Relaxed point defects in NbTaO5 (P21/m)

Each is one defect in a periodic cell, named by the atoms that it adds and removes. Nearby atoms may have rearranged, and its site needn't be the most stable one. Unless it was free, the lattice is the bulk crystal's, which may come from another functional.

One interstitial Ta atom (Nb16O80Ta17, charge +4, atomic moments summing to 0.9 μB), loosely relaxed in r2SCAN:
113
Lattice="0.0881 7.6599 -7.85 0.0881 -7.6599 -7.85 -12.9486 0 -0.0151" pbc="T T T"
O -4.928 -0.977 -13.777
O -8.113 1.502 -13.789
O -1.303 -0.975 -13.673
O -10.913 1.563 -13.72
O -11.98 -0.931 -12.068
Nb -11.489 -2.896 -12.035
Ta -5.005 -0.977 -11.929
O -7.22 -0.948 -11.938
O -3.14 2.849 -11.852
Ta -5.02 2.859 -11.941
O -9.576 -2.894 -11.785
Ta -7.715 -2.88 -11.751
O -5.544 -2.882 -11.771
O -5.552 0.942 -11.849
Nb -11.469 0.953 -11.845
O -0.692 0.955 -11.81
O -0.688 -2.874 -11.739
O -3.138 -0.966 -11.643
O -9.557 0.85 -11.614
Ta -7.685 0.935 -11.573
O -11.998 2.867 -11.621
O -7.194 2.86 -11.633
Nb -1.235 -0.962 -11.546
Nb -1.254 2.861 -11.54
O -11.461 -2.625 -9.897
O -11.547 0.802 -9.91
O -5.01 2.871 -9.851
O -11.537 4.981 -9.909
O -4.984 -4.794 -9.834
O -7.731 -2.693 -9.789
O -5.18 -0.957 -9.84
O -7.589 0.841 -9.754
O -7.592 4.911 -9.751
O -1.282 -4.797 -9.723
O -1.063 -0.946 -9.739
O -1.297 2.869 -9.735
Nb -11.553 -6.718 -8.134
Nb -11.553 -2.828 -8.131
O -9.594 -6.082 -7.984
O -12.036 -4.777 -8.04
O -7.165 -4.783 -8.04
Ta -5.009 -4.782 -7.992
O -9.588 -3.477 -7.995
O -3.156 -0.965 -7.958
Ta -5.025 -0.928 -8
Nb -11.499 0.978 -8.038
O -12.006 2.889 -8.036
Ta -5.031 2.879 -8.004
Nb -11.499 4.804 -8.044
Ta -5.027 6.686 -7.999
O -3.157 6.752 -7.965
Ta -7.669 -6.697 -7.931
Ta -7.664 -2.863 -7.937
O -9.588 0.995 -7.928
O -7.24 2.878 -7.92
O -9.589 4.784 -7.916
O -5.609 -6.704 -7.829
O -0.667 -6.7 -7.777
O -5.606 -2.863 -7.834
O -0.668 -2.851 -7.793
O -5.562 0.958 -7.845
O -0.724 0.964 -7.815
O -3.165 2.895 -7.755
O -5.562 4.796 -7.846
O -0.724 4.811 -7.827
O -3.146 -4.766 -7.742
O -11.938 -0.966 -7.653
O -7.297 -0.979 -7.662
Ta -7.725 0.982 -7.724
Ta -7.724 4.778 -7.721
O -7.297 6.737 -7.651
Nb -1.243 -4.772 -7.606
Nb -1.271 -0.922 -7.623
Nb -1.26 2.89 -7.61
O -11.933 6.741 -7.639
Nb -1.276 6.698 -7.623
Ta -9.621 -4.768 -6.39
O -8.189 -3.391 -5.95
O -11.516 1.132 -5.992
O -11.528 4.622 -5.989
O -5.2 -4.789 -5.94
O -11.016 -3.405 -5.91
O -5.025 -0.95 -5.925
O -5.19 2.867 -5.918
O -1.132 -4.773 -5.807
O -1.382 -0.943 -5.822
O -7.739 1.06 -5.849
O -1.154 2.883 -5.806
O -7.731 4.68 -5.849
O -12.056 -0.997 -4.219
Nb -11.58 0.962 -4.189
O -7.33 -0.993 -4.088
Ta -5.097 -0.965 -4.077
Ta -5.1 2.859 -4.078
Nb -11.565 -2.893 -4.003
O -5.645 -2.879 -3.993
O -3.216 2.85 -3.983
O -0.779 -2.88 -3.944
O -9.667 0.933 -3.931
Ta -7.806 0.938 -3.901
O -5.64 0.942 -3.923
O -0.775 0.947 -3.905
O -9.648 -2.98 -3.754
O -3.229 -0.985 -3.795
O -12.05 2.867 -3.812
O -7.317 2.862 -3.796
Ta -7.773 -2.886 -3.717
Nb -1.326 -0.969 -3.698
Nb -1.33 2.864 -3.685
O -5.274 -0.96 -1.99
O -11.559 0.726 -2.044
O -1.149 -0.95 -1.891
O -7.827 0.78 -1.931

O in place of one Ta atom (Nb16O81Ta15, charge -1), loosely relaxed in r2SCAN:
112
Lattice="0.0881 7.6599 -7.85 0.0881 -7.6599 -7.85 -12.9486 0 -0.0151" pbc="T T T"
O -4.973 -0.968 -13.788
O -11.475 0.879 -13.837
O -1.177 -0.898 -13.683
Nb -11.452 -2.924 -12.007
Ta -4.993 -0.995 -11.962
Nb -11.398 0.916 -12.016
O -9.444 0.927 -12.023
Ta -4.996 2.839 -11.964
O -7.212 -0.952 -11.857
O -9.564 -2.954 -11.754
O -5.505 -2.887 -11.826
O -0.71 -2.905 -11.828
O -11.935 -0.987 -11.809
O -5.573 0.925 -11.838
O -11.935 2.827 -11.823
O -7.2 2.806 -11.803
O -3.114 2.759 -11.79
O -3.114 -0.97 -11.748
O -0.639 0.926 -11.716
Ta -7.675 -2.91 -11.627
Nb -1.204 -0.99 -11.583
Nb -1.207 2.831 -11.588
Ta -7.64 0.922 -11.451
O -5.018 -4.729 -9.89
O -11.563 -2.875 -9.9
O -5.106 -0.927 -9.883
O -11.305 0.933 -9.922
O -5.07 2.803 -9.888
O -11.546 4.772 -9.908
O -1.259 -4.76 -9.752
O -7.642 -2.8 -9.782
O -1.182 -1.022 -9.768
O -1.2 2.917 -9.776
O -7.657 4.702 -9.776
O -7.788 0.905 -9.694
Nb -11.735 -6.686 -8.077
Nb -11.485 -2.852 -8.086
Nb -11.447 0.966 -8.089
Nb -11.469 4.8 -8.09
Ta -5.111 -4.827 -8.044
Ta -5.056 -0.956 -8.029
Ta -5.049 2.859 -8.033
Ta -5.187 6.749 -8.033
O -4.993 -6.699 -7.915
O -0.834 -6.699 -7.919
O -12.109 -4.751 -7.907
O -7.117 -4.729 -7.926
O -9.602 -2.765 -7.909
O -12.004 -0.938 -7.885
O -3.161 -0.854 -7.886
O -5.577 0.947 -7.856
O -0.714 0.968 -7.947
O -3.151 2.821 -7.86
O -11.986 2.867 -7.913
O -5.524 4.709 -7.854
O -9.591 4.856 -7.891
O -11.996 6.7 -7.863
O -3.198 -4.43 -7.805
O -5.544 -2.813 -7.845
O -0.76 -2.822 -7.788
O -7.216 -0.946 -7.788
O -7.21 2.847 -7.834
O -0.736 4.767 -7.8
O -3.202 6.401 -7.846
O -7.117 6.626 -7.778
Ta -7.698 -2.881 -7.692
O -9.593 0.985 -7.731
Nb -1.261 2.861 -7.651
Ta -7.676 4.826 -7.68
Nb -1.391 6.635 -7.654
O -9.793 -5.82 -7.624
Nb -1.363 -4.697 -7.648
Nb -1.275 -0.911 -7.647
Ta -7.689 0.967 -7.539
O -8.759 -6.649 -7.268
O -7.927 -6.03 -6.565
O -11.53 -2.898 -5.978
O -11.637 0.96 -5.971
O -11.535 4.73 -5.97
O -5.127 -4.817 -5.943
O -5.067 -0.933 -5.923
O -5.1 2.807 -5.934
O -1.25 -4.878 -5.836
O -7.739 -2.929 -5.844
O -1.269 -0.877 -5.829
O -7.652 0.965 -5.757
O -1.227 2.789 -5.835
O -7.741 4.715 -5.824
Nb -11.534 -2.902 -4.163
Nb -11.513 0.924 -4.163
Ta -5.098 -0.984 -4.079
Ta -5.106 2.832 -4.094
O -5.589 -2.92 -3.965
O -0.793 -2.908 -3.988
O -12.055 -0.986 -3.96
O -9.643 0.911 -4.005
O -3.208 2.801 -3.958
O -9.645 -2.887 -3.921
O -7.26 -1.007 -3.9
O -3.203 -1.009 -3.897
O -5.592 0.927 -3.863
O -12.057 2.831 -3.906
Ta -7.758 -2.901 -3.763
O -0.788 0.927 -3.839
O -7.253 2.853 -3.832
Nb -1.306 -0.994 -3.716
Nb -1.32 2.835 -3.72
Ta -7.758 0.917 -3.588
O -5.175 -1.03 -2.031
O -11.472 0.899 -1.998
O -1.261 -1.02 -1.897
O -7.894 0.888 -1.848

O in place of one Ta atom (Nb16O81Ta15, charge -3), loosely relaxed in r2SCAN:
112
Lattice="0.0881 7.6599 -7.85 0.0881 -7.6599 -7.85 -12.9486 0 -0.0151" pbc="T T T"
O -4.966 -0.996 -13.812
O -11.574 0.933 -13.786
O -1.165 -0.941 -13.668
O -8.016 0.849 -13.695
Nb -11.447 -2.871 -11.998
Ta -4.997 -0.97 -11.986
Nb -11.459 0.97 -11.971
Ta -5.01 2.857 -11.99
O -5.537 0.942 -11.887
O -9.552 -2.88 -11.796
O -5.485 -2.876 -11.83
O -0.701 -2.877 -11.798
O -11.959 -0.962 -11.789
O -7.165 -0.963 -11.846
O -3.112 -0.951 -11.769
O -7.175 2.849 -11.831
O -11.976 2.884 -11.79
O -3.122 2.864 -11.785
Ta -7.658 -2.89 -11.672
Ta -7.683 0.935 -11.659
O -9.607 1.027 -11.674
O -0.733 0.961 -11.745
Nb -1.214 -0.956 -11.578
Nb -1.227 2.881 -11.581
O -5.033 -4.774 -9.923
O -11.53 -2.861 -9.898
O -5.044 -0.924 -9.909
O -11.608 0.946 -9.876
O -5.041 2.807 -9.91
O -11.528 4.786 -9.903
O -1.19 -4.768 -9.753
O -7.653 -2.838 -9.825
O -1.181 -0.991 -9.759
O -7.69 0.924 -9.822
O -1.196 2.906 -9.761
O -7.658 4.731 -9.821
Ta -5.156 -4.859 -8.068
Nb -11.463 -2.892 -8.077
Ta -5.04 -0.969 -8.056
Nb -11.486 0.955 -8.06
Ta -5.04 2.851 -8.057
Nb -11.468 4.808 -8.079
Ta -5.157 6.738 -8.065
Nb -11.519 -6.697 -8.021
O -4.984 -6.719 -7.906
O -0.795 -6.703 -7.865
O -12.024 -4.779 -7.872
O -7.084 -4.727 -7.893
O -3.171 -4.557 -7.854
O -9.583 -2.9 -7.904
O -5.491 -2.824 -7.89
O -11.992 -0.966 -7.852
O -7.187 -0.967 -7.88
O -3.141 -0.923 -7.88
O -5.548 0.942 -7.878
O -9.604 0.951 -7.905
O -0.749 0.955 -7.864
O -7.19 2.849 -7.886
O -3.14 2.814 -7.875
O -11.994 2.877 -7.87
O -5.495 4.707 -7.892
O -9.586 4.807 -7.902
O -3.167 6.45 -7.864
O -7.09 6.613 -7.867
O -12.019 6.689 -7.862
O -0.737 -2.864 -7.825
O -0.736 4.774 -7.828
Ta -7.659 -2.948 -7.734
Ta -7.691 0.943 -7.709
Ta -7.662 4.834 -7.733
O -9.615 -6.6 -7.622
Nb -1.344 -4.766 -7.646
Nb -1.254 -0.963 -7.645
Nb -1.252 2.87 -7.646
Nb -1.341 6.675 -7.646
O -9.118 -5.977 -6.384
O -5.071 -4.784 -5.966
O -11.543 -2.875 -5.966
O -5.054 -0.95 -5.958
O -11.595 0.968 -5.953
O -5.058 2.834 -5.959
O -11.544 4.771 -5.964
O -7.712 -2.874 -5.871
O -7.723 0.937 -5.902
O -7.715 4.745 -5.869
O -1.247 -4.806 -5.818
O -1.246 -0.928 -5.825
O -1.232 2.846 -5.825
Nb -11.538 -2.866 -4.15
Ta -5.09 -0.971 -4.113
Nb -11.502 0.961 -4.128
Ta -5.086 2.859 -4.114
O -5.578 -2.897 -3.981
O -7.234 -0.988 -3.957
O -5.565 0.944 -3.96
O -9.638 0.97 -3.995
O -9.643 -2.852 -3.945
O -0.799 -2.863 -3.947
O -12.047 -0.955 -3.948
O -3.193 -0.963 -3.933
O -0.785 0.961 -3.879
O -12.04 2.869 -3.917
O -7.231 2.875 -3.949
O -3.189 2.878 -3.944
Ta -7.751 -2.884 -3.819
Nb -1.303 -0.95 -3.717
Ta -7.728 0.944 -3.702
Nb -1.3 2.873 -3.717
O -5.135 -1.006 -2.07
O -11.466 0.912 -2
O -7.762 0.929 -1.966
O -1.27 -0.972 -1.903

O in place of one Ta atom (Nb16O81Ta15, charge -5), loosely relaxed in r2SCAN:
112
Lattice="0.0881 7.6599 -7.85 0.0881 -7.6599 -7.85 -12.9486 0 -0.0151" pbc="T T T"
O -6.104 0.961 -14.587
O -11.692 0.951 -13.844
O -7.261 0.96 -13.755
O -4.947 -1.097 -13.658
O -1.219 -0.968 -13.667
Nb -11.476 0.956 -12.054
O -9.55 0.962 -12.059
Nb -11.481 -2.883 -12.035
O -9.59 -2.881 -11.848
Ta -7.69 -2.87 -11.759
O -0.73 -2.879 -11.815
O -11.96 -0.965 -11.825
O -7.179 -0.964 -11.811
Ta -7.67 0.964 -11.81
O -5.455 0.964 -11.769
O -0.713 0.954 -11.753
O -11.958 2.874 -11.826
O -7.181 2.891 -11.815
O -5.525 -2.876 -11.732
Ta -5.011 -0.958 -11.692
O -3.115 -0.915 -11.703
Ta -5.013 2.887 -11.687
O -3.116 2.859 -11.704
Nb -1.224 -0.959 -11.601
Nb -1.225 2.872 -11.602
O -11.559 -2.899 -9.943
O -7.736 -2.846 -9.87
O -11.484 0.95 -9.949
O -7.68 0.964 -9.939
O -11.559 4.797 -9.942
O -7.737 4.767 -9.87
O -5.13 -4.809 -9.785
O -1.224 -4.749 -9.765
O -5.06 -0.958 -9.799
O -1.179 -0.997 -9.775
O -5.062 2.882 -9.8
O -1.179 2.889 -9.776
Nb -11.452 -6.714 -8.099
Nb -11.533 -2.946 -8.113
Nb -11.499 0.948 -8.102
Nb -11.532 4.842 -8.112
O -4.399 -6.699 -8.048
O -9.611 0.955 -7.951
O -1.166 -6.711 -7.879
O -12.105 -4.802 -7.899
O -7.176 -4.713 -7.912
O -9.645 -2.92 -7.921
O -12.009 -0.974 -7.916
O -7.216 -0.957 -7.92
O -3.162 -0.933 -7.864
O -0.76 0.948 -7.912
O -5.555 0.96 -7.869
O -3.164 2.841 -7.868
O -12.01 2.872 -7.913
O -7.216 2.879 -7.917
O -9.645 4.826 -7.92
O -7.174 6.634 -7.918
O -12.11 6.698 -7.899
O -9.744 -6.723 -7.843
O -3.262 -4.395 -7.818
Ta -7.709 -2.936 -7.832
O -5.558 -2.859 -7.839
O -0.771 -2.862 -7.842
Ta -5.075 -1.003 -7.753
Ta -7.689 0.96 -7.819
O -5.558 4.779 -7.839
O -0.775 4.758 -7.843
Ta -7.707 4.857 -7.832
O -3.266 6.308 -7.818
Ta -5.256 -5.009 -7.677
Nb -1.478 -4.777 -7.661
Nb -1.273 -0.971 -7.663
Ta -5.076 2.923 -7.747
Nb -1.275 2.87 -7.665
Nb -1.478 6.677 -7.661
Ta -5.254 6.932 -7.683
O -11.588 -2.873 -6.001
O -11.637 0.947 -6.01
O -7.723 0.961 -5.998
O -11.59 4.776 -6
O -7.763 -2.852 -5.913
O -5.09 -0.943 -5.86
O -5.087 2.867 -5.859
O -7.761 4.781 -5.913
O -1.305 -4.8 -5.818
O -5.034 -4.638 -5.808
O -1.279 -0.936 -5.836
O -1.283 2.83 -5.837
Nb -11.569 -2.865 -4.185
Nb -11.551 0.956 -4.151
O -9.681 0.967 -4.078
O -0.818 -2.874 -3.965
O -9.68 -2.846 -3.996
O -12.094 -0.962 -3.997
O -7.275 -0.965 -3.985
O -12.094 2.871 -4
O -7.271 2.894 -3.991
Ta -7.779 -2.861 -3.909
O -5.617 -2.856 -3.883
O -3.229 -0.98 -3.891
O -5.599 0.964 -3.941
O -0.872 0.954 -3.921
O -3.229 2.912 -3.889
Ta -5.128 -0.947 -3.791
Ta -7.775 0.965 -3.801
Ta -5.128 2.876 -3.786
Nb -1.332 -0.958 -3.727
Nb -1.333 2.871 -3.728
O -11.667 0.95 -2.143
O -7.777 0.97 -2.064
O -1.314 -1.014 -1.914
O -5.216 -0.925 -1.938

O in place of one Ta atom (Nb16O81Ta15, charge -2, atomic moments summing to 0.9 μB), loosely relaxed in r2SCAN:
112
Lattice="0.0881 7.6599 -7.85 0.0881 -7.6599 -7.85 -12.9486 0 -0.0151" pbc="T T T"
O -8.021 0.748 -13.931
O -4.99 -0.979 -13.815
O -11.45 0.951 -13.796
O -1.166 -0.934 -13.678
Nb -11.451 -2.886 -12
Ta -5.005 -0.962 -11.988
Nb -11.455 0.954 -11.969
Ta -5.004 2.869 -11.989
O -7.202 -0.931 -11.861
O -5.567 0.954 -11.905
O -7.208 2.836 -11.88
O -9.558 -2.886 -11.788
O -5.498 -2.857 -11.825
O -0.708 -2.882 -11.799
O -11.958 -0.964 -11.807
O -3.121 -0.931 -11.778
O -9.547 0.972 -11.768
O -0.693 0.954 -11.754
O -3.122 2.843 -11.78
O -11.961 2.87 -11.799
Ta -7.666 -2.879 -11.658
Nb -1.22 -0.964 -11.59
Nb -1.221 2.873 -11.589
Ta -7.663 0.955 -11.54
O -5.046 -4.752 -9.915
O -11.535 -2.86 -9.899
O -5.068 -0.893 -9.91
O -11.508 0.946 -9.886
O -5.07 2.8 -9.91
O -11.535 4.788 -9.9
O -1.195 -4.786 -9.755
O -7.659 -2.799 -9.813
O -1.184 -0.985 -9.772
O -7.651 0.953 -9.763
O -1.188 2.892 -9.772
O -7.663 4.687 -9.815
Ta -5.169 -4.845 -8.066
Nb -11.467 -2.888 -8.08
Ta -5.045 -0.956 -8.056
Nb -11.459 0.954 -8.059
Ta -5.043 2.859 -8.055
Nb -11.467 4.799 -8.079
Ta -5.171 6.745 -8.069
Nb -11.606 -6.704 -8.038
O -5.002 -6.709 -7.903
O -0.795 -6.705 -7.861
O -12.025 -4.781 -7.869
O -7.101 -4.712 -7.853
O -3.186 -4.531 -7.853
O -9.586 -2.918 -7.899
O -5.505 -2.809 -7.892
O -11.984 -0.96 -7.865
O -7.194 -0.945 -7.851
O -3.145 -0.906 -7.887
O -9.575 0.955 -7.869
O -5.549 0.952 -7.85
O -0.722 0.954 -7.882
O -3.144 2.808 -7.885
O -11.985 2.869 -7.879
O -5.502 4.711 -7.888
O -9.587 4.812 -7.894
O -3.183 6.433 -7.855
O -7.1 6.606 -7.889
O -12.018 6.691 -7.851
O -9.566 -6.627 -7.78
O -0.741 -2.857 -7.831
O -7.193 2.848 -7.847
O -0.74 4.766 -7.832
Nb -1.363 -4.744 -7.655
Ta -7.663 -2.92 -7.721
Nb -1.256 -0.951 -7.653
Nb -1.255 2.86 -7.653
Ta -7.664 4.825 -7.721
Nb -1.363 6.654 -7.655
Ta -7.674 0.953 -7.609
O -9.068 -6.135 -6.552
O -5.07 -4.772 -5.964
O -11.547 -2.869 -5.967
O -5.067 -0.943 -5.951
O -11.564 0.965 -5.954
O -5.066 2.846 -5.95
O -11.551 4.758 -5.964
O -7.726 -2.851 -5.859
O -7.719 4.765 -5.858
O -1.251 -4.819 -5.828
O -1.24 -0.922 -5.834
O -7.705 0.948 -5.819
O -1.234 2.83 -5.833
Nb -11.541 -2.868 -4.152
Ta -5.097 -0.964 -4.109
Nb -11.495 0.954 -4.135
Ta -5.097 2.869 -4.109
O -5.59 -2.896 -3.977
O -9.648 -2.865 -3.941
O -0.798 -2.87 -3.95
O -12.045 -0.955 -3.941
O -7.246 -0.98 -3.905
O -3.197 -0.972 -3.939
O -9.631 0.958 -3.944
O -5.569 0.953 -3.934
O -0.778 0.955 -3.883
O -12.042 2.86 -3.916
O -7.244 2.887 -3.913
O -3.198 2.883 -3.938
Ta -7.757 -2.873 -3.807
Nb -1.308 -0.954 -3.723
Nb -1.308 2.864 -3.722
Ta -7.724 0.955 -3.629
O -5.127 -1.005 -2.068
O -11.474 0.924 -1.988
O -1.275 -0.966 -1.906
O -7.726 0.958 -1.889

O in place of one Ta atom (Nb16O81Ta15, charge -4, atomic moments summing to 0.9 μB), loosely relaxed in r2SCAN:
112
Lattice="0.0881 7.6599 -7.85 0.0881 -7.6599 -7.85 -12.9486 0 -0.0151" pbc="T T T"
O -6.357 0.959 -14.629
O -7.433 0.96 -13.854
O -11.666 0.956 -13.833
O -4.977 -1 -13.697
O -1.213 -0.962 -13.674
O -9.524 0.96 -12.059
Nb -11.481 -2.882 -12.036
Nb -11.463 0.957 -12.041
O -9.587 -2.893 -11.845
Ta -7.693 -2.873 -11.771
O -5.516 -2.861 -11.787
O -0.725 -2.873 -11.813
O -11.959 -0.959 -11.817
O -7.197 -0.944 -11.831
O -5.539 0.959 -11.8
O -11.958 2.873 -11.818
O -7.197 2.863 -11.832
Ta -5.01 -0.959 -11.703
O -3.123 -0.898 -11.731
Ta -7.678 0.959 -11.652
O -0.696 0.956 -11.749
O -3.123 2.826 -11.729
Ta -5.011 2.879 -11.703
Nb -1.219 -0.955 -11.606
Nb -1.219 2.871 -11.606
O -11.554 -2.894 -9.94
O -7.721 -2.792 -9.877
O -11.416 0.956 -9.93
O -7.765 0.959 -9.855
O -7.722 4.708 -9.876
O -11.554 4.804 -9.94
O -5.084 -4.748 -9.818
O -1.233 -4.747 -9.769
O -1.192 -0.986 -9.783
O -5.078 -0.936 -9.822
O -5.08 2.852 -9.823
O -1.191 2.892 -9.783
Nb -11.432 -6.708 -8.083
O -4.558 -6.702 -8.058
Nb -11.533 -2.943 -8.113
Nb -11.492 0.954 -8.083
Nb -11.533 4.85 -8.113
O -7.154 -4.678 -7.966
O -7.153 6.595 -7.967
O -9.716 -6.716 -7.853
O -1.174 -6.706 -7.877
O -12.104 -4.8 -7.895
O -9.639 -2.913 -7.922
O -12.009 -0.968 -7.916
O -7.223 -0.942 -7.886
O -3.159 -0.904 -7.882
O -9.604 0.956 -7.861
O -5.571 0.958 -7.871
O -0.738 0.954 -7.91
O -3.159 2.815 -7.884
O -12.009 2.878 -7.914
O -7.223 2.858 -7.884
O -9.639 4.825 -7.922
O -0.767 4.765 -7.85
O -12.108 6.707 -7.895
O -3.257 -4.376 -7.827
Ta -7.716 -2.909 -7.845
O -0.766 -2.857 -7.85
O -5.543 -2.831 -7.844
Ta -5.058 -0.982 -7.762
Ta -5.059 2.897 -7.762
O -5.543 4.746 -7.845
Ta -7.715 4.825 -7.845
O -3.258 6.289 -7.827
Ta -5.23 -4.936 -7.741
Nb -1.464 -4.775 -7.665
Nb -1.261 -0.965 -7.667
Ta -7.699 0.958 -7.689
Nb -1.262 2.874 -7.667
Nb -1.464 6.684 -7.665
Ta -5.229 6.852 -7.74
O -11.582 -2.873 -6
O -11.608 0.955 -5.985
O -11.583 4.786 -6
O -7.752 -2.862 -5.915
O -5.089 -0.928 -5.874
O -7.691 0.957 -5.889
O -5.088 2.845 -5.874
O -7.751 4.78 -5.916
O -1.302 -4.792 -5.825
O -5.063 -4.745 -5.848
O -1.275 -0.936 -5.845
O -1.276 2.842 -5.845
Nb -11.569 -2.863 -4.186
Nb -11.533 0.957 -4.126
O -0.813 -2.874 -3.963
O -9.675 -2.842 -3.993
O -12.088 -0.96 -3.996
O -9.657 0.961 -3.997
O -12.088 2.873 -3.996
Ta -7.781 -2.867 -3.92
O -5.605 -2.88 -3.938
O -7.272 -0.974 -3.94
O -3.219 -0.985 -3.922
O -5.582 0.959 -3.901
O -0.861 0.956 -3.926
O -7.271 2.893 -3.943
O -3.219 2.906 -3.92
Ta -5.115 -0.959 -3.821
Ta -5.115 2.878 -3.82
Nb -1.323 -0.954 -3.731
Ta -7.757 0.96 -3.7
Nb -1.323 2.869 -3.731
O -11.676 0.955 -2.124
O -5.171 -0.995 -1.968
O -7.709 0.961 -1.962
O -1.323 -1.006 -1.919

O in place of one Nb atom (Nb15O81Ta16, charge +1), loosely relaxed in r2SCAN:
112
Lattice="0.0881 7.6599 -7.85 0.0881 -7.6599 -7.85 -12.9486 0 -0.0151" pbc="T T T"
O -4.977 -0.93 -13.779
O -1.259 -1.057 -13.684
O -7.776 0.954 -13.618
O -11.639 1.914 -12.831
O -10.3 1.142 -12.666
Nb -11.494 -2.775 -12.046
O -12.068 -0.978 -11.961
Ta -4.891 -1.025 -11.926
Ta -5.029 2.967 -11.935
O -5.504 -2.879 -11.793
O -9.569 -2.751 -11.779
O -7.184 -0.963 -11.772
O -5.483 0.967 -11.761
O -1.18 1.022 -11.806
O -11.843 2.7 -11.818
O -7.157 2.91 -11.758
O -0.731 -2.924 -11.749
O -3.082 -1.15 -11.739
O -3.174 3.235 -11.745
Ta -7.714 -2.86 -11.598
Nb -1.081 -0.867 -11.575
Ta -7.456 0.948 -11.63
O -9.691 1.495 -11.627
Nb -1.339 2.904 -11.569
O -11.367 0.798 -10.024
O -11.506 -2.951 -9.905
O -5.082 -0.95 -9.865
O -5.075 2.866 -9.869
O -11.522 4.681 -9.939
O -5.071 -4.8 -9.848
O -7.666 -2.891 -9.752
O -1.126 -0.979 -9.755
O -7.783 0.952 -9.82
O -1.176 2.89 -9.764
O -7.648 4.811 -9.759
O -1.192 -4.926 -9.728
Nb -11.506 0.862 -8.257
Nb -11.554 -6.785 -8.216
Nb -11.502 -2.949 -8.101
Nb -11.497 4.693 -8.098
Ta -5.072 -4.825 -8.014
Ta -5.054 -0.982 -8.018
O -12.02 2.796 -7.979
Ta -5.046 2.851 -8.019
Ta -5.071 6.694 -8.004
O -0.755 -2.953 -7.886
O -12.008 -1.047 -7.864
O -3.166 -1.033 -7.885
O -9.61 0.861 -7.883
O -5.565 0.941 -7.891
O -0.73 0.888 -7.902
O -7.232 2.845 -7.863
O -3.162 2.808 -7.881
O -9.601 4.707 -7.899
O -5.557 4.776 -7.857
O -3.179 6.666 -7.915
O -5.622 -6.719 -7.837
O -11.996 -4.891 -7.832
O -3.181 -4.917 -7.817
O -7.253 -4.82 -7.793
O -9.608 -2.92 -7.844
O -5.548 -2.898 -7.848
O -7.22 -0.971 -7.844
O -0.743 4.729 -7.846
O -11.983 6.648 -7.809
O -7.266 6.699 -7.785
O -0.689 -6.773 -7.729
O -9.707 -6.739 -7.695
Ta -7.796 -6.725 -7.662
Ta -7.731 -2.888 -7.676
Nb -1.265 -1.034 -7.665
Ta -7.737 0.935 -7.676
Ta -7.726 4.755 -7.673
Nb -1.286 -4.853 -7.629
Nb -1.254 2.793 -7.646
Nb -1.291 6.613 -7.631
O -11.537 0.979 -6.065
O -11.542 4.661 -6.01
O -5.106 -4.808 -5.917
O -11.557 -3.01 -5.945
O -5.072 -0.92 -5.932
O -5.104 2.86 -5.946
O -1.202 -4.739 -5.814
O -7.707 -2.86 -5.831
O -1.26 -1.019 -5.843
O -7.721 0.961 -5.842
O -1.262 2.793 -5.838
O -7.724 4.745 -5.835
Nb -11.551 1.067 -4.295
Nb -11.52 -2.72 -4.158
Ta -5.081 -0.898 -4.084
Ta -5.087 2.883 -4.101
O -12.01 -0.899 -4.027
O -0.766 0.938 -3.966
O -9.646 1.038 -3.999
O -12.077 2.886 -3.956
O -0.687 -2.872 -3.909
O -5.608 -2.81 -3.949
O -9.628 -2.75 -3.934
O -7.27 -0.911 -3.901
O -3.2 -0.91 -3.872
O -5.617 0.984 -3.921
O -7.281 2.88 -3.89
O -3.219 2.866 -3.915
Ta -7.756 -2.812 -3.747
Nb -1.297 -0.947 -3.724
Ta -7.798 0.993 -3.729
Nb -1.311 2.886 -3.699
O -11.535 0.872 -2.117
O -5.195 -0.934 -2.001
O -1.203 -0.943 -1.906
O -7.886 0.955 -1.863
